Relaxed structures from a DFT study of Co substituting for Si at the coincidence interface of Si-terminated CoSi2(111) with two sheets of graphene

They can include metastable forms and reference structures, such as a clean host or a free molecule. Learned potentials proposed many of the starting structures, and made any amorphous part.

A periodic cell (32 Co and 64 Si atoms), relaxed in r2SCAN+rVV10:
96
Lattice="10.6141 0 0 0 10.6141 0 0 0 10.6141" pbc="T T T"
Co 0 0.001 0
Co 5.306 -0.001 0
Co 2.653 2.654 0
Co 7.96 2.654 0
Co 0 5.307 -0.001
Co 5.306 5.307 0.001
Co 2.652 7.96 0
Co 7.961 7.961 0
Si 1.327 1.324 1.325
Si 3.98 1.33 1.328
Si 6.634 1.324 1.325
Si 9.287 1.33 1.329
Si 1.326 3.983 1.329
Si 3.98 3.978 1.325
Si 6.633 3.983 1.329
Si 9.287 3.978 1.325
Si 1.327 6.631 1.325
Si 3.979 6.637 1.329
Si 6.634 6.631 1.325
Si 9.286 6.636 1.329
Si 1.326 9.29 1.329
Si 3.98 9.284 1.325
Si 6.633 9.29 1.328
Si 9.288 9.285 1.325
Co 2.653 0.001 2.653
Co 7.96 0 2.653
Co 0 2.654 2.653
Co 5.306 2.654 2.654
Co 2.653 5.307 2.654
Co 7.96 5.307 2.654
Co -0.001 7.96 2.653
Co 5.307 7.961 2.654
Si 1.326 1.33 3.982
Si 3.98 1.324 3.979
Si 6.633 1.33 3.982
Si 9.287 1.324 3.978
Si 1.327 3.978 3.979
Si 3.979 3.984 3.982
Si 6.634 3.978 3.979
Si 9.287 3.983 3.982
Si 1.326 6.637 3.982
Si 3.98 6.631 3.979
Si 6.633 6.637 3.982
Si 9.287 6.631 3.979
Si 1.327 9.285 3.978
Si 3.979 9.29 3.982
Si 6.634 9.285 3.978
Si 9.286 9.29 3.982
Co 0 0 5.306
Co 5.306 0 5.308
Co 2.654 2.654 5.307
Co 7.96 2.654 5.307
Co -0.001 5.307 5.307
Co 5.307 5.308 5.307
Co 2.653 7.961 5.307
Co 7.96 7.961 5.307
Si 1.327 1.324 6.632
Si 3.979 1.33 6.636
Si 6.634 1.325 6.632
Si 9.287 1.33 6.635
Si 1.326 3.983 6.636
Si 3.981 3.978 6.632
Si 6.633 3.983 6.636
Si 9.287 3.978 6.632
Si 1.327 6.631 6.632
Si 3.979 6.637 6.636
Si 6.634 6.631 6.632
Si 9.286 6.637 6.635
Si 1.326 9.29 6.635
Si 3.98 9.285 6.632
Si 6.633 9.29 6.636
Si 9.287 9.285 6.631
Co 2.653 0 7.96
Co 7.96 0 7.96
Co 0 2.654 7.96
Co 5.307 2.653 7.961
Co 2.653 5.307 7.961
Co 7.96 5.308 7.961
Co -0.001 7.961 7.96
Co 5.306 7.96 7.961
Si 1.326 1.33 9.289
Si 3.98 1.324 9.286
Si 6.633 1.329 9.289
Si 9.288 1.324 9.285
Si 1.327 3.978 9.285
Si 3.98 3.983 9.289
Si 6.634 3.978 9.286
Si 9.286 3.983 9.289
Si 1.326 6.637 9.289
Si 3.98 6.631 9.286
Si 6.633 6.637 9.29
Si 9.287 6.632 9.285
Si 1.327 9.285 9.285
Si 3.979 9.29 9.289
Si 6.634 9.285 9.285
Si 9.287 9.29 9.289

A periodic cell (33 Co and 63 Si atoms), relaxed in r2SCAN+rVV10:
96
Lattice="10.6141 0 0 0 10.6141 0 0 0 10.6141" pbc="T T T"
Co 10.547 0.003 0.004
Co 10.584 5.301 0.007
Co 2.659 7.988 0.006
Co 7.954 8.025 0.004
Co 5.406 0.069 0.071
Co 7.889 2.554 0.07
Si 1.311 1.324 1.326
Si 3.937 1.315 1.316
Si 4.009 3.946 1.311
Si 1.323 3.988 1.323
Si 6.644 4.025 1.315
Si 9.271 3.971 1.332
Si 1.333 6.624 1.335
Si 3.971 6.636 1.324
Si 6.633 6.646 1.326
Si 9.28 6.646 1.326
Si 1.313 9.293 1.326
Si 3.986 9.301 1.331
Si 9.319 1.391 1.39
Si 9.328 9.241 1.387
Si 6.567 9.252 1.39
Co 5.43 2.529 2.532
Co 7.886 0.07 2.552
Co 2.687 5.27 2.643
Co 7.962 5.327 2.65
Co 2.632 10.609 2.649
Co 0.018 2.677 2.68
Co 5.279 7.94 2.68
Co 10.612 7.959 2.679
Si 4.007 1.307 3.95
Si 4.052 3.907 3.909
Si 9.237 9.335 3.95
Si 1.324 1.322 3.988
Si 6.644 1.315 4.026
Si 9.27 1.329 3.972
Si 6.65 3.949 3.952
Si 1.348 3.987 3.99
Si 9.279 3.992 3.993
Si 1.34 6.619 3.97
Si 3.968 6.608 3.99
Si 6.637 6.636 3.989
Si 9.284 6.636 3.997
Si 1.321 9.287 3.994
Si 3.966 9.295 3.995
Si 6.626 9.3 3.973
Co 10.583 0.005 5.301
Co 2.687 2.641 5.273
Co 7.965 2.648 5.326
Co 0.003 5.306 5.307
Co 5.317 5.271 5.273
Co 2.651 7.955 5.307
Co 7.951 7.989 5.302
Co 5.309 10.61 5.327
Si 1.331 1.331 6.625
Si 3.973 1.324 6.637
Si 6.634 1.325 6.647
Si 9.28 1.325 6.646
Si 1.342 3.97 6.619
Si 3.968 3.989 6.611
Si 6.637 3.986 6.635
Si 9.285 3.993 6.637
Si 1.335 6.622 6.623
Si 3.99 6.617 6.618
Si 6.623 6.624 6.628
Si 9.271 6.632 6.631
Si 1.329 9.303 6.633
Si 3.963 9.287 6.637
Si 6.633 9.294 6.646
Si 9.279 9.291 6.636
Co 5.28 2.68 7.942
Co 0.017 7.941 7.942
Co 2.659 0.007 7.989
Co 7.955 0.003 8.027
Co 10.613 2.677 7.96
Co 2.652 5.306 7.958
Co 7.952 5.299 7.988
Co 5.279 7.96 7.96
Si 9.33 1.385 9.243
Si 6.572 9.242 9.245
Si 9.346 9.226 9.227
Si 1.314 1.326 9.294
Si 3.986 1.331 9.303
Si 6.568 1.391 9.255
Si 1.321 3.994 9.289
Si 3.967 3.993 9.295
Si 6.628 3.97 9.302
Si 9.239 3.951 9.335
Si 1.328 6.631 9.302
Si 3.964 6.636 9.289
Si 6.633 6.647 9.292
Si 9.279 6.633 9.293
Si 1.323 9.291 9.292
Si 4.01 9.335 9.334
Co 2.632 2.649 10.611
Co 5.309 5.326 10.611
Co 7.993 10.581 10.58

A periodic cell (33 Co and 63 Si atoms, net moment 2.3 μB), relaxed in r2SCAN+rVV10:
96
Lattice="10.6141 0 0 0 10.6141 0 0 0 10.6141" pbc="T T T"
Co 5.334 0.015 0.017
Co 7.95 2.631 0.013
Si 1.333 1.321 1.324
Si 3.97 1.325 1.325
Co 6.64 1.325 1.325
Si 9.311 1.324 1.323
Si 1.332 3.981 1.324
Si 3.982 3.978 1.323
Si 6.641 3.996 1.324
Si 9.298 3.979 1.322
Si 1.334 6.626 1.321
Si 3.984 6.632 1.325
Si 6.64 6.627 1.322
Si 9.296 6.632 1.325
Si 1.333 9.283 1.324
Si 3.983 9.277 1.323
Si 6.64 9.266 1.324
Si 9.3 9.276 1.321
Co 7.947 0.014 2.63
Co 5.33 2.633 2.633
Co 0.004 7.96 2.65
Co 0.007 2.651 2.652
Co 2.662 5.299 2.651
Co 7.969 5.306 2.652
Co 5.311 7.954 2.652
Co 2.658 10.608 2.651
Si 1.332 1.325 3.98
Si 3.982 1.32 3.981
Si 6.639 1.324 3.995
Si 9.297 1.322 3.979
Si 1.337 3.973 3.976
Si 3.999 3.966 3.965
Si 6.641 3.98 3.98
Si 9.297 3.981 3.982
Si 1.332 6.632 3.975
Si 3.985 6.623 3.976
Si 6.64 6.632 3.981
Si 9.296 6.63 3.977
Si 1.331 9.28 3.976
Si 3.982 9.281 3.982
Si 6.639 9.276 3.98
Si 9.278 9.3 3.963
Co 2.663 2.648 5.3
Co 7.969 2.652 5.304
Co 0.009 5.304 5.305
Co 5.313 5.3 5.299
Co 2.658 7.955 5.305
Co 7.967 7.961 5.3
Co 0.001 10.609 5.298
Co 5.311 10.608 5.306
Si 1.333 1.317 6.628
Si 3.984 1.326 6.632
Si 6.642 1.321 6.629
Si 9.294 1.324 6.631
Si 1.333 3.974 6.632
Si 3.986 3.975 6.624
Si 6.639 3.981 6.631
Si 9.296 3.973 6.632
Si 1.333 6.629 6.629
Si 3.99 6.631 6.631
Si 6.641 6.626 6.63
Si 9.29 6.632 6.63
Si 1.333 9.29 6.632
Si 3.987 9.28 6.632
Si 6.639 9.283 6.631
Si 9.295 9.279 6.625
Co 0.004 2.648 7.96
Co 5.311 2.653 7.955
Co 2.658 5.304 7.955
Co 7.968 5.298 7.96
Co 0.009 7.954 7.955
Co 5.313 7.96 7.961
Co 2.665 10.61 7.962
Co 7.969 10.606 7.956
Si 1.334 1.325 9.282
Si 3.984 1.322 9.279
Si 6.641 1.325 9.266
Si 9.3 1.319 9.277
Si 1.329 3.975 9.282
Si 3.982 3.982 9.281
Si 6.641 3.978 9.278
Si 9.28 3.964 9.297
Si 1.334 6.632 9.289
Si 3.987 6.63 9.282
Si 6.64 6.632 9.282
Si 9.295 6.623 9.281
Si 1.338 9.279 9.281
Si 4.003 9.3 9.3
Si 6.641 9.276 9.279
Si 9.298 9.28 9.28
Co 2.658 2.652 10.609
Co 0.002 5.299 10.61
Co 5.311 5.303 10.609
Co 2.665 7.96 10.611
Co 7.97 7.954 10.608
Co 0.01 10.607 10.608

A periodic cell (84 C, 37 Co and 71 Si atoms), relaxed in r2SCAN+rVV10 with the first 69 atoms held:
192
Lattice="5.6295 9.7506 0 -11.259 0 0 0 0 20.6422" pbc="T T T"
C -9.938 0.454 15.361
C -2.432 0.453 15.366
C -4.844 0.918 15.366
C -1.091 0.918 15.361
C -7.257 1.382 15.364
C -3.504 1.382 15.369
C -9.669 1.847 15.358
C -5.916 1.847 15.364
C -8.33 2.31 15.364
C -0.823 2.311 15.358
C -3.235 2.775 15.366
C 0.517 2.775 15.361
C -5.648 3.239 15.358
C -1.894 3.239 15.364
C -8.061 3.704 15.366
C -4.308 3.704 15.361
C -6.72 4.168 15.361
C 0.786 4.169 15.366
C -1.627 4.632 15.364
C 2.126 4.632 15.369
C -4.04 5.097 15.358
C -0.287 5.098 15.364
C -6.452 5.561 15.358
C -2.7 5.56 15.364
C -5.112 6.025 15.361
C 2.394 6.025 15.366
C -0.019 6.489 15.358
C 3.735 6.489 15.364
C -2.432 6.954 15.366
C 1.321 6.954 15.361
C -4.844 7.419 15.366
C -1.091 7.419 15.361
C -3.504 7.883 15.369
C 4.002 7.883 15.364
C -5.916 8.348 15.364
C 1.59 8.347 15.358
C -0.823 8.812 15.358
C 2.929 8.811 15.364
C -3.236 9.276 15.366
C 0.517 9.275 15.361
C -1.895 9.74 15.364
C 5.611 9.74 15.358
Si -9.134 0.296 18.769
Si -5.378 0.299 18.769
Si -1.629 0.3 18.769
Si -3.504 3.547 18.769
Si 0.252 3.55 18.769
Si -7.258 3.551 18.769
Si -5.378 6.8 18.769
Si -1.629 6.801 18.769
Si 2.125 6.797 18.769
Co -9.133 2.464 19.424
Co -5.382 2.466 19.424
Co -1.626 2.467 19.424
Co -7.255 5.717 19.424
Co -3.503 5.714 19.424
Co 0.248 5.716 19.424
Co -5.382 8.966 19.424
Co -1.626 8.968 19.424
Co 2.126 8.964 19.424
Si -7.257 1.382 20.189
Si -3.504 1.382 20.186
Si 0.249 1.382 20.189
Si -5.38 4.632 20.189
Si -1.627 4.632 20.189
Si 2.126 4.632 20.186
Si -3.504 7.883 20.186
Si 0.249 7.883 20.189
Si 4.002 7.883 20.189
Si -9.134 2.465 1.067
Si -5.387 2.467 1.07
Si -1.622 2.467 1.07
Si -7.258 5.714 1.065
Si -3.505 5.71 1.065
Si 0.249 5.714 1.066
Si -5.385 8.966 1.065
Si -1.626 8.966 1.065
Si 2.125 8.957 1.069
Co -3.505 1.38 1.836
Co -3.505 7.881 1.819
Co -7.264 1.381 1.86
Co 0.255 1.38 1.859
Co -5.384 4.635 1.859
Co -1.624 4.635 1.86
Co 2.125 4.631 1.853
Co 0.245 7.876 1.859
Co 4.004 7.875 1.859
Si -9.135 0.299 2.603
Si -5.379 0.299 2.58
Si -1.631 0.299 2.581
Si -3.504 3.544 2.58
Si 0.254 3.549 2.593
Si -7.263 3.55 2.592
Si -5.384 6.795 2.603
Si -1.626 6.795 2.603
Si 2.124 6.791 2.591
Si -3.51 7.874 4.046
Si -3.511 1.372 4.133
Si 2.117 4.622 4.148
Si -7.277 1.379 4.155
Si 0.253 1.379 4.154
Si -5.4 4.629 4.154
Si -1.623 4.63 4.155
Si 0.241 7.859 4.154
Si 3.995 7.858 4.154
Co -9.142 0.238 4.936
Co -5.375 0.297 4.883
Co -1.649 0.295 4.885
Co -7.273 3.543 4.909
Co -3.511 3.523 4.884
Co 0.249 3.543 4.91
Co -5.343 6.814 4.935
Co -1.679 6.815 4.936
Co 2.118 6.78 4.909
Si -3.512 5.623 5.615
Si -5.46 8.996 5.615
Si -1.563 8.997 5.615
Si -9.141 2.441 5.679
Si -5.387 2.456 5.651
Si -1.636 2.454 5.652
Si -7.252 5.713 5.677
Si 0.228 5.713 5.678
Si 2.117 8.956 5.65
Co -3.512 7.872 6.424
Si -5.415 0.274 7.198
Si -1.608 0.272 7.199
Si -9.141 0.357 7.243
Si -7.27 3.541 7.211
Si 0.245 3.541 7.211
Si -3.511 3.569 7.199
Si -5.447 6.755 7.243
Si -1.577 6.755 7.244
Si 2.119 6.782 7.211
Co -5.377 2.448 7.932
Co -1.647 2.447 7.933
Co -3.512 5.767 7.884
Co -5.334 8.924 7.885
Co -1.689 8.925 7.884
Co 2.117 8.968 7.93
Co -9.142 2.468 7.995
Co -7.276 5.697 7.993
Co 0.253 5.698 7.993
Si -7.222 1.374 8.575
Si -3.513 1.37 8.55
Si 0.199 1.373 8.57
Si -5.369 4.585 8.568
Si -1.655 4.584 8.574
Si 0.264 7.908 8.568
Si 3.971 7.906 8.574
Si 2.117 4.622 8.65
C -3.775 6.476 11.948
C -2.435 6.941 11.948
C -4.848 7.404 11.948
C -2.167 8.334 11.948
C -4.58 8.798 11.948
C -3.24 9.263 11.948
C -6.188 0.44 11.976
C -2.436 0.441 11.987
C -8.602 0.905 11.97
C -4.848 0.904 11.987
C -7.261 1.369 11.975
C 0.245 1.369 11.984
C -9.673 1.833 11.987
C -2.167 1.834 11.99
C -4.581 2.297 11.989
C -0.828 2.298 11.993
C -6.992 2.763 11.991
C -3.24 2.762 11.987
C -5.653 3.226 11.993
C 1.854 3.226 11.998
C -8.065 3.691 11.998
C -0.558 3.69 11.991
C -2.972 4.154 11.976
C 0.781 4.154 11.998
C -5.385 4.619 11.984
C -1.631 4.619 11.976
C -7.797 5.084 11.998
C -4.044 5.083 11.969
C -6.457 5.548 11.987
C 1.049 5.547 11.998
C -1.362 6.012 11.97
C 2.389 6.012 11.997
C -0.023 6.476 11.987
C -6.188 6.94 11.97
C 2.657 7.405 11.99
C 0.246 7.869 11.984
C 3.998 7.869 11.975
C 1.586 8.334 11.992
C -0.827 8.798 11.968
C 4.266 9.263 11.976
C 1.854 9.726 11.989
C 5.606 9.726 11.969

A periodic cell (84 C, 37 Co and 71 Si atoms), relaxed in r2SCAN+rVV10 with the first 69 atoms held:
192
Lattice="5.6295 9.7506 0 -11.259 0 0 0 0 20.6422" pbc="T T T"
C -9.938 0.454 15.361
C -2.432 0.453 15.366
C -4.844 0.918 15.366
C -1.091 0.918 15.361
C -7.257 1.382 15.364
C -3.504 1.382 15.369
C -9.669 1.847 15.358
C -5.916 1.847 15.364
C -8.33 2.31 15.364
C -0.823 2.311 15.358
C -3.235 2.775 15.366
C 0.517 2.775 15.361
C -5.648 3.239 15.358
C -1.894 3.239 15.364
C -8.061 3.704 15.366
C -4.308 3.704 15.361
C -6.72 4.168 15.361
C 0.786 4.169 15.366
C -1.627 4.632 15.364
C 2.126 4.632 15.369
C -4.04 5.097 15.358
C -0.287 5.098 15.364
C -6.452 5.561 15.358
C -2.7 5.56 15.364
C -5.112 6.025 15.361
C 2.394 6.025 15.366
C -0.019 6.489 15.358
C 3.735 6.489 15.364
C -2.432 6.954 15.366
C 1.321 6.954 15.361
C -4.844 7.419 15.366
C -1.091 7.419 15.361
C -3.504 7.883 15.369
C 4.002 7.883 15.364
C -5.916 8.348 15.364
C 1.59 8.347 15.358
C -0.823 8.812 15.358
C 2.929 8.811 15.364
C -3.236 9.276 15.366
C 0.517 9.275 15.361
C -1.895 9.74 15.364
C 5.611 9.74 15.358
Si -9.134 0.296 18.769
Si -5.378 0.299 18.769
Si -1.629 0.3 18.769
Si -3.504 3.547 18.769
Si 0.252 3.55 18.769
Si -7.258 3.551 18.769
Si -5.378 6.8 18.769
Si -1.629 6.801 18.769
Si 2.125 6.797 18.769
Co -9.133 2.464 19.424
Co -5.382 2.466 19.424
Co -1.626 2.467 19.424
Co -7.255 5.717 19.424
Co -3.503 5.714 19.424
Co 0.248 5.716 19.424
Co -5.382 8.966 19.424
Co -1.626 8.968 19.424
Co 2.126 8.964 19.424
Si -7.257 1.382 20.189
Si -3.504 1.382 20.186
Si 0.249 1.382 20.189
Si -5.38 4.632 20.189
Si -1.627 4.632 20.189
Si 2.126 4.632 20.186
Si -3.504 7.883 20.186
Si 0.249 7.883 20.189
Si 4.002 7.883 20.189
Si -9.135 2.463 1.065
Si -5.382 2.46 1.065
Si -1.627 2.464 1.066
Si -7.261 5.716 1.065
Si -3.503 5.716 1.065
Si 0.248 5.707 1.069
Si -5.382 8.965 1.067
Si -1.634 8.967 1.07
Si 2.131 8.967 1.07
Co -5.381 4.63 1.821
Co 0.248 7.88 1.837
Co -7.261 1.385 1.859
Co -3.501 1.385 1.857
Co 0.249 1.381 1.855
Co -1.632 4.626 1.859
Co 2.128 4.625 1.857
Co -3.511 7.881 1.857
Co 4.007 7.881 1.859
Si -9.139 0.3 2.591
Si -5.381 0.294 2.579
Si -1.623 0.299 2.592
Si -7.261 3.545 2.602
Si -3.503 3.544 2.603
Si 0.248 3.542 2.591
Si -5.382 6.8 2.603
Si -1.627 6.799 2.579
Si 2.123 6.799 2.58
Si -5.387 4.624 4.047
Si 0.241 1.372 4.149
Si 0.242 7.872 4.133
Si -7.276 1.379 4.154
Si -3.5 1.379 4.153
Si -1.636 4.609 4.154
Si 2.119 4.608 4.152
Si -3.523 7.879 4.153
Si 4.006 7.879 4.153
Co -9.15 0.293 4.908
Co -5.388 0.273 4.883
Co -1.628 0.292 4.909
Co 0.24 3.53 4.907
Co -7.221 3.564 4.935
Co -3.555 3.564 4.936
Co -5.389 6.739 4.936
Co -1.623 6.797 4.883
Co 2.104 6.796 4.884
Si -5.389 2.373 5.614
Si -7.337 5.746 5.614
Si -3.44 5.747 5.614
Si 0.241 5.707 5.649
Si -1.634 8.956 5.649
Si -9.129 2.463 5.676
Si -1.648 2.462 5.677
Si -5.388 8.941 5.678
Si 2.116 8.955 5.65
Co -5.388 4.622 6.422
Si -9.146 0.291 7.209
Si -5.389 0.318 7.198
Si -1.631 0.289 7.209
Si -7.324 3.504 7.244
Si -3.453 3.505 7.245
Si 0.24 3.533 7.209
Si -1.661 6.773 7.197
Si 2.144 6.774 7.198
Si -5.389 6.857 7.244
Co -5.389 2.517 7.882
Co -7.211 5.674 7.883
Co -3.566 5.674 7.883
Co 0.241 5.718 7.929
Co -1.624 8.948 7.929
Co 2.105 8.948 7.93
Co -9.155 2.448 7.99
Co -1.623 2.446 7.991
Co -5.388 8.969 7.994
Si -7.248 1.334 8.571
Si -3.532 1.334 8.564
Si -1.613 4.657 8.572
Si 2.095 4.657 8.564
Si -3.469 7.874 8.566
Si 0.239 7.871 8.552
Si 3.951 7.874 8.573
Si 0.24 1.371 8.65
C -5.705 3.209 11.938
C -5.436 4.602 11.93
C -4.096 5.066 11.937
C -6.509 5.531 11.938
C -3.828 6.46 11.95
C -6.24 0.422 11.971
C -2.487 0.423 11.982
C -8.654 0.888 11.982
C -4.9 0.887 11.966
C -7.313 1.352 11.966
C 0.193 1.352 11.997
C -9.725 1.816 11.991
C -2.219 1.817 11.981
C -4.632 2.28 11.95
C -0.879 2.281 11.992
C -7.045 2.745 11.952
C -3.291 2.745 11.96
C 1.802 3.209 11.981
C -8.117 3.673 11.96
C -0.61 3.673 11.982
C -3.024 4.138 11.951
C 0.729 4.137 11.982
C -1.683 4.602 11.965
C -7.849 5.067 11.951
C 0.997 5.53 11.979
C -1.414 5.996 11.971
C 2.337 5.995 11.966
C -0.075 6.459 11.983
C -6.24 6.924 11.952
C -2.487 6.924 11.966
C -4.9 7.388 11.96
C 2.605 7.388 11.97
C 0.193 7.852 11.983
C 3.946 7.853 11.965
C -2.219 8.318 11.979
C 1.534 8.317 11.982
C -4.633 8.781 11.981
C -0.88 8.781 11.983
C -3.292 9.245 11.982
C 4.215 9.246 11.982
C 1.802 9.709 11.979
C 5.554 9.709 11.992

A periodic cell (84 C, 37 Co and 71 Si atoms), relaxed in r2SCAN+rVV10 with the first 69 atoms held:
192
Lattice="5.6295 9.7506 0 -11.259 0 0 0 0 20.6422" pbc="T T T"
C -9.938 0.454 15.361
C -2.432 0.453 15.366
C -4.844 0.918 15.366
C -1.091 0.918 15.361
C -7.257 1.382 15.364
C -3.504 1.382 15.369
C -9.669 1.847 15.358
C -5.916 1.847 15.364
C -8.33 2.31 15.364
C -0.823 2.311 15.358
C -3.235 2.775 15.366
C 0.517 2.775 15.361
C -5.648 3.239 15.358
C -1.894 3.239 15.364
C -8.061 3.704 15.366
C -4.308 3.704 15.361
C -6.72 4.168 15.361
C 0.786 4.169 15.366
C -1.627 4.632 15.364
C 2.126 4.632 15.369
C -4.04 5.097 15.358
C -0.287 5.098 15.364
C -6.452 5.561 15.358
C -2.7 5.56 15.364
C -5.112 6.025 15.361
C 2.394 6.025 15.366
C -0.019 6.489 15.358
C 3.735 6.489 15.364
C -2.432 6.954 15.366
C 1.321 6.954 15.361
C -4.844 7.419 15.366
C -1.091 7.419 15.361
C -3.504 7.883 15.369
C 4.002 7.883 15.364
C -5.916 8.348 15.364
C 1.59 8.347 15.358
C -0.823 8.812 15.358
C 2.929 8.811 15.364
C -3.236 9.276 15.366
C 0.517 9.275 15.361
C -1.895 9.74 15.364
C 5.611 9.74 15.358
Si -9.134 0.296 18.769
Si -5.378 0.299 18.769
Si -1.629 0.3 18.769
Si -3.504 3.547 18.769
Si 0.252 3.55 18.769
Si -7.258 3.551 18.769
Si -5.378 6.8 18.769
Si -1.629 6.801 18.769
Si 2.125 6.797 18.769
Co -9.133 2.464 19.424
Co -5.382 2.466 19.424
Co -1.626 2.467 19.424
Co -7.255 5.717 19.424
Co -3.503 5.714 19.424
Co 0.248 5.716 19.424
Co -5.382 8.966 19.424
Co -1.626 8.968 19.424
Co 2.126 8.964 19.424
Si -7.257 1.382 20.189
Si -3.504 1.382 20.186
Si 0.249 1.382 20.189
Si -5.38 4.632 20.189
Si -1.627 4.632 20.189
Si 2.126 4.632 20.186
Si -3.504 7.883 20.186
Si 0.249 7.883 20.189
Si 4.002 7.883 20.189
Si -9.133 2.464 1.066
Si -5.382 2.463 1.065
Si -1.628 2.461 1.065
Si -7.257 5.707 1.069
Si -3.507 5.715 1.065
Si 0.25 5.716 1.065
Si -5.376 8.968 1.07
Si -1.628 8.966 1.066
Si 2.119 8.967 1.069
Co -1.628 4.631 1.82
Co 4.001 7.88 1.837
Co -7.257 1.382 1.855
Co -3.508 1.386 1.856
Co 0.253 1.385 1.859
Co -5.378 4.625 1.858
Co 2.121 4.626 1.856
Co -3.498 7.881 1.856
Co 0.242 7.881 1.859
Si -9.129 0.299 2.592
Si -5.386 0.3 2.591
Si -1.628 0.295 2.579
Si -7.259 3.542 2.59
Si -3.508 3.545 2.602
Si 0.251 3.545 2.602
Si -5.383 6.8 2.579
Si -1.629 6.8 2.602
Si 2.127 6.799 2.579
Si -1.634 4.624 4.046
Si -7.265 1.373 4.149
Si 3.995 7.873 4.132
Si -3.523 1.38 4.152
Si 0.254 1.38 4.154
Si -5.387 4.609 4.153
Si 2.119 4.61 4.152
Si -3.5 7.88 4.152
Si 0.23 7.881 4.154
Co -9.133 0.293 4.909
Co -5.396 0.294 4.907
Co -1.634 0.274 4.882
Co -7.265 3.53 4.907
Co -3.467 3.564 4.934
Co 0.199 3.565 4.934
Co -1.636 6.74 4.934
Co -5.401 6.797 4.883
Co 2.131 6.798 4.881
Si -1.635 2.373 5.612
Si -7.264 5.707 5.648
Si -3.583 5.747 5.612
Si 0.314 5.748 5.612
Si -5.388 8.956 5.65
Si 2.119 8.957 5.648
Si -9.154 2.463 5.676
Si -5.376 2.464 5.676
Si -1.635 8.942 5.678
Co -1.634 4.623 6.421
Si -9.136 0.292 7.21
Si -5.393 0.293 7.209
Si -1.634 0.318 7.196
Si -7.264 3.532 7.209
Si -3.57 3.505 7.241
Si 0.301 3.506 7.242
Si -5.362 6.775 7.196
Si 2.094 6.775 7.195
Si -1.635 6.858 7.242
Co -1.634 2.517 7.879
Co -7.264 5.718 7.928
Co -3.458 5.674 7.88
Co 0.189 5.677 7.88
Co -5.4 8.949 7.931
Co 2.129 8.95 7.928
Co -9.129 2.448 7.991
Co -5.4 2.448 7.992
Co -1.634 8.97 7.993
Si -3.492 1.336 8.563
Si 0.221 1.336 8.565
Si -5.41 4.658 8.565
Si 2.141 4.659 8.563
Si -3.554 7.874 8.565
Si 0.285 7.874 8.566
Si 3.993 7.872 8.557
Si -7.266 1.372 8.657
C -1.728 4.587 11.949
C -6.284 0.408 11.991
C -2.532 0.408 11.982
C -8.698 0.873 11.99
C -4.944 0.872 11.989
C -7.357 1.337 11.989
C 0.149 1.337 11.983
C -9.769 1.801 11.987
C -2.264 1.801 11.973
C -4.677 2.265 11.984
C -0.924 2.266 11.969
C -7.089 2.731 11.992
C -3.337 2.73 11.97
C -5.749 3.194 11.99
C 1.758 3.194 11.982
C -8.161 3.659 11.988
C -0.655 3.658 11.956
C -3.068 4.123 11.958
C 0.685 4.122 11.967
C -5.481 4.587 11.985
C -7.893 5.052 11.989
C -4.14 5.052 11.97
C -6.553 5.516 11.991
C 0.953 5.515 11.97
C -1.459 5.98 11.956
C 2.294 5.98 11.98
C -3.872 6.445 11.973
C -0.119 6.444 11.968
C -6.284 6.908 11.983
C -2.531 6.909 11.969
C -4.945 7.373 11.982
C 2.561 7.373 11.981
C 0.149 7.837 11.983
C 3.902 7.837 11.979
C -2.263 8.302 11.983
C 1.49 8.302 11.988
C -4.677 8.766 11.988
C -0.924 8.766 11.989
C -3.337 9.23 11.988
C 4.171 9.231 11.983
C 1.758 9.694 11.988
C 5.51 9.694 11.989
